Relaxed crystal structures

InMoF6 (R-3), relaxed in r2SCAN+U:
{"group": "R-3", "cell": {"a": 5.225, "c": 14.626}, "sites": [["In", "3a", 0, 0, 0], ["Mo", "3b", 0, 0, 0.5], ["F", "18f", 0.0018, 0.3613, 0.2501]]}

K2MoF5 (C2/c), relaxed in r2SCAN+U:
{"group": "C2/c", "cell": {"a": 12.22, "b": 6.037, "c": 8.068, "beta": 109.14}, "sites": [["K", "8f", 0.1724, 0.4723, 0.3365], ["Mo", "4a", 0, 0, 0], ["F", "4e", 0, 0.1, 0.25], ["F", "8f", 0.1269, 0.2369, 0.5891], ["F", "8f", 0.1317, 0.2253, 0.0403]]}

Na2MoF6 (P-31m), relaxed in r2SCAN+U:
{"group": "P-31m", "cell": {"a": 5.405, "c": 4.776}, "sites": [["Na", "2c", "1/3", "2/3", 0], ["Mo", "1b", 0, 0, 0.5], ["F", "6k", 0.2956, 0, 0.2582]]}

BaMoF7 (P21/c), relaxed in r2SCAN+U:
{"group": "P2_1/c", "cell": {"a": 5.437, "b": 9.92, "c": 10.207, "beta": 92.18}, "sites": [["Ba", "4e", 0.1938, 0.1719, 0.0075], ["Mo", "4e", 0.3323, 0.6038, 0.1848], ["F", "4e", 0.0525, 0.6943, 0.2411], ["F", "4e", 0.1134, 0.54, 0.6187], ["F", "4e", 0.179, 0.0552, 0.6254], ["F", "4e", 0.2702, 0.6971, 0.022], ["F", "4e", 0.3805, 0.0332, 0.3776], ["F", "4e", 0.3853, 0.5426, 0.3621], ["F", "4e", 0.4668, 0.2454, 0.7622]]}

SrMoF6 (C2/m), relaxed in r2SCAN+U:
{"group": "C2/m", "cell": {"a": 10.501, "b": 6.179, "c": 6.1, "beta": 124.78}, "sites": [["Sr", "2a", 0, 0, 0], ["Mo", "2d", 0, 0.5, 0.5], ["F", "4i", 0.2723, 0, 0.2089], ["F", "8j", 0.0324, 0.2775, 0.3111]]}
